Relaxed surfaces of Mg2GaF7 (P42/mnm)

Miller indices refer to the conventional cell with roughly a = 4.7 Å, c = 21.1 Å. A slab's termination, or an adsorbate's site, needn't be the most stable one. Unless it was free, the lattice is the bulk crystal's, which may come from another functional.

A (001) slab (28 F, 4 Ga and 8 Mg atoms), relaxed in r2SCAN:
40
Lattice="4.6457 0 0 0 4.6457 0 0 0 35.2347" pbc="T T F"
F 4.113 0.532 7.009
Ga 4.553 0.093 8.612
F 1.348 1.246 8.775
F 3.399 3.298 8.775
Mg 2.3 2.345 10.034
F 3.722 0.924 10.14
F 0.888 3.758 10.067
F 1.398 1.421 11.619
F 3.225 3.248 11.619
Mg 0.007 4.639 11.665
Mg 2.325 2.321 13.109
F 3.734 0.912 13.159
F 0.914 3.732 13.16
Mg 0 0 14.747
F 1.418 1.417 14.666
F 3.229 3.227 14.666
F 3.619 1.027 16.016
F 1.027 3.618 16.015
Ga 2.323 2.323 16.162
F 1.456 1.456 17.617
F 3.19 3.19 17.617
Ga 2.323 2.323 19.073
F 3.618 1.027 19.22
F 1.027 3.619 19.218
Mg 0 0 20.487
F 1.417 1.418 20.569
F 3.227 3.229 20.569
F 3.732 0.914 22.075
Mg 2.321 2.325 22.125
F 0.912 3.734 22.076
Mg 4.639 0.007 23.569
F 1.421 1.398 23.615
F 3.248 3.225 23.615
F 0.924 3.722 25.094
F 3.758 0.888 25.168
Mg 2.345 2.3 25.201
F 1.246 1.348 26.459
F 3.298 3.399 26.459
Ga 0.093 4.553 26.622
F 0.532 4.113 28.226

A (001) slab with CO added as an adsorbate (1 C, 56 F, 8 Ga, 16 Mg and 1 O atoms), relaxed in r2SCAN with the first 66 atoms held:
82
Lattice="4.6457 4.6457 0 -4.6457 4.6457 0 0 0 35.2347" pbc="T T F"
F -0.532 0.532 5.759
F -0.532 5.178 5.759
Ga -0.093 0.093 7.362
Ga -0.093 4.739 7.362
F -1.246 3.298 7.525
F -3.298 5.892 7.525
F 1.348 5.892 7.525
F -1.246 7.943 7.525
Mg -2.345 2.345 8.784
Mg 2.3 2.345 8.784
F -3.758 3.758 8.817
F 0.888 3.758 8.817
F -0.924 0.924 8.89
F -0.924 5.569 8.89
F 1.398 1.421 10.369
F -1.421 3.248 10.369
F 3.225 3.248 10.369
Mg -4.639 4.639 10.415
Mg 0.007 4.639 10.415
F 1.398 6.067 10.369
F -0.912 0.912 11.909
Mg -2.321 2.321 11.859
F -3.732 3.732 11.91
F 0.914 3.732 11.91
F -0.912 5.557 11.909
Mg -2.321 6.966 11.859
F -1.417 3.227 13.416
F -3.227 6.062 13.416
F 1.418 6.062 13.416
F -1.417 7.873 13.416
Mg 0 0 13.497
Mg 0 4.646 13.497
F -1.027 1.027 14.766
F -3.618 3.618 14.765
F 1.027 3.618 14.765
F -1.027 5.673 14.766
Ga -2.323 2.323 14.912
Ga 2.323 2.323 14.912
F 1.456 1.456 16.367
F -1.456 3.19 16.367
F 3.19 3.19 16.367
F 1.456 6.101 16.367
Ga -2.323 2.323 17.823
Ga 2.323 2.323 17.823
F -1.027 1.027 17.97
F -3.619 3.619 17.968
F 1.027 3.619 17.968
F -1.027 5.673 17.97
Mg 0 0 19.237
Mg 0 4.645 19.237
F 1.417 1.418 19.319
F -1.418 3.229 19.319
F 3.227 3.229 19.319
F 1.417 6.064 19.319
F -0.914 0.914 20.825
F -3.734 3.734 20.826
F 0.912 3.734 20.826
F -0.914 5.56 20.825
Mg -2.325 2.325 20.875
Mg 2.321 2.325 20.875
Mg -0.007 0.007 22.319
Mg -0.007 4.652 22.319
F -1.398 3.225 22.365
F -3.225 6.044 22.365
F 1.421 6.044 22.365
F -1.398 7.87 22.365
F -3.74 3.739 23.85
F 0.936 3.71 23.824
F -0.897 0.9 23.887
Mg -2.324 2.326 23.94
F -0.872 5.519 23.945
Mg -2.29 6.937 23.948
F 1.254 1.372 25.234
F -1.281 3.337 25.215
F 3.273 3.395 25.234
F 1.314 5.927 25.214
Ga 0.124 4.525 25.352
Ga -4.605 4.606 25.424
F -3.753 3.754 26.703
C -1.072 1.094 26.96
F 0.536 4.114 26.987
O -1.505 1.547 27.883

A (001) slab with CO added as an adsorbate (1 C, 56 F, 8 Ga, 16 Mg and 1 O atoms), relaxed in r2SCAN with the first 66 atoms held:
82
Lattice="4.6457 4.6457 0 -4.6457 4.6457 0 0 0 35.2347" pbc="T T F"
F -0.532 0.532 5.759
F -0.532 5.178 5.759
Ga -0.093 0.093 7.362
Ga -0.093 4.739 7.362
F -1.246 3.298 7.525
F -3.298 5.892 7.525
F 1.348 5.892 7.525
F -1.246 7.943 7.525
Mg -2.345 2.345 8.784
Mg 2.3 2.345 8.784
F -3.758 3.758 8.817
F 0.888 3.758 8.817
F -0.924 0.924 8.89
F -0.924 5.569 8.89
F 1.398 1.421 10.369
F -1.421 3.248 10.369
F 3.225 3.248 10.369
Mg -4.639 4.639 10.415
Mg 0.007 4.639 10.415
F 1.398 6.067 10.369
F -0.912 0.912 11.909
Mg -2.321 2.321 11.859
F -3.732 3.732 11.91
F 0.914 3.732 11.91
F -0.912 5.557 11.909
Mg -2.321 6.966 11.859
F -1.417 3.227 13.416
F -3.227 6.062 13.416
F 1.418 6.062 13.416
F -1.417 7.873 13.416
Mg 0 0 13.497
Mg 0 4.646 13.497
F -1.027 1.027 14.766
F -3.618 3.618 14.765
F 1.027 3.618 14.765
F -1.027 5.673 14.766
Ga -2.323 2.323 14.912
Ga 2.323 2.323 14.912
F 1.456 1.456 16.367
F -1.456 3.19 16.367
F 3.19 3.19 16.367
F 1.456 6.101 16.367
Ga -2.323 2.323 17.823
Ga 2.323 2.323 17.823
F -1.027 1.027 17.97
F -3.619 3.619 17.968
F 1.027 3.619 17.968
F -1.027 5.673 17.97
Mg 0 0 19.237
Mg 0 4.645 19.237
F 1.417 1.418 19.319
F -1.418 3.229 19.319
F 3.227 3.229 19.319
F 1.417 6.064 19.319
F -0.914 0.914 20.825
F -3.734 3.734 20.826
F 0.912 3.734 20.826
F -0.914 5.56 20.825
Mg -2.325 2.325 20.875
Mg 2.321 2.325 20.875
Mg -0.007 0.007 22.319
Mg -0.007 4.652 22.319
F -1.398 3.225 22.365
F -3.225 6.044 22.365
F 1.421 6.044 22.365
F -1.398 7.87 22.365
F -3.715 3.715 23.839
F 0.921 3.723 23.828
F -0.887 0.891 23.924
F -0.882 5.53 23.915
Mg -2.304 6.949 23.945
Mg -2.297 2.299 23.957
F 1.266 1.313 25.195
F -1.363 3.41 25.244
F 3.331 3.383 25.193
F 1.242 6.006 25.243
Ga -4.546 4.548 25.357
Ga 0.098 4.55 25.393
F 0.884 3.76 26.73
O -1.075 5.752 26.931
F 0.489 8.8 26.998
C -1.496 6.19 27.888

A (001) slab (56 F, 8 Ga and 16 Mg atoms), relaxed in r2SCAN with the first 66 atoms held:
80
Lattice="4.6457 4.6457 0 -4.6457 4.6457 0 0 0 35.2347" pbc="T T F"
F -0.532 0.532 5.759
F -0.532 5.178 5.759
Ga -0.093 0.093 7.362
Ga -0.093 4.739 7.362
F -1.246 3.298 7.525
F -3.298 5.892 7.525
F 1.348 5.892 7.525
F -1.246 7.943 7.525
Mg -2.345 2.345 8.784
Mg 2.3 2.345 8.784
F -3.758 3.758 8.817
F 0.888 3.758 8.817
F -0.924 0.924 8.89
F -0.924 5.569 8.89
F 1.398 1.421 10.369
F -1.421 3.248 10.369
F 3.225 3.248 10.369
Mg -4.639 4.639 10.415
Mg 0.007 4.639 10.415
F 1.398 6.067 10.369
F -0.912 0.912 11.909
Mg -2.321 2.321 11.859
F -3.732 3.732 11.91
F 0.914 3.732 11.91
F -0.912 5.557 11.909
Mg -2.321 6.966 11.859
F -1.417 3.227 13.416
F -3.227 6.062 13.416
F 1.418 6.062 13.416
F -1.417 7.873 13.416
Mg 0 0 13.497
Mg 0 4.646 13.497
F -1.027 1.027 14.766
F -3.618 3.618 14.765
F 1.027 3.618 14.765
F -1.027 5.673 14.766
Ga -2.323 2.323 14.912
Ga 2.323 2.323 14.912
F 1.456 1.456 16.367
F -1.456 3.19 16.367
F 3.19 3.19 16.367
F 1.456 6.101 16.367
Ga -2.323 2.323 17.823
Ga 2.323 2.323 17.823
F -1.027 1.027 17.97
F -3.619 3.619 17.968
F 1.027 3.619 17.968
F -1.027 5.673 17.97
Mg 0 0 19.237
Mg 0 4.645 19.237
F 1.417 1.418 19.319
F -1.418 3.229 19.319
F 3.227 3.229 19.319
F 1.417 6.064 19.319
F -0.914 0.914 20.825
F -3.734 3.734 20.826
F 0.912 3.734 20.826
F -0.914 5.56 20.825
Mg -2.325 2.325 20.875
Mg 2.321 2.325 20.875
Mg -0.007 0.007 22.319
Mg -0.007 4.652 22.319
F -1.398 3.225 22.365
F -3.225 6.044 22.365
F 1.421 6.044 22.365
F -1.398 7.87 22.365
F -3.721 3.721 23.842
F 0.925 3.721 23.843
F -0.888 0.888 23.917
F -0.887 5.534 23.917
Mg -2.299 2.299 23.951
Mg -2.299 6.945 23.951
F 1.247 1.346 25.208
F -1.348 3.401 25.208
F 3.3 3.399 25.209
F 1.245 5.994 25.209
Ga -4.55 4.55 25.372
Ga 0.095 4.551 25.372
F -4.101 4.102 26.97
F 0.544 4.101 26.97
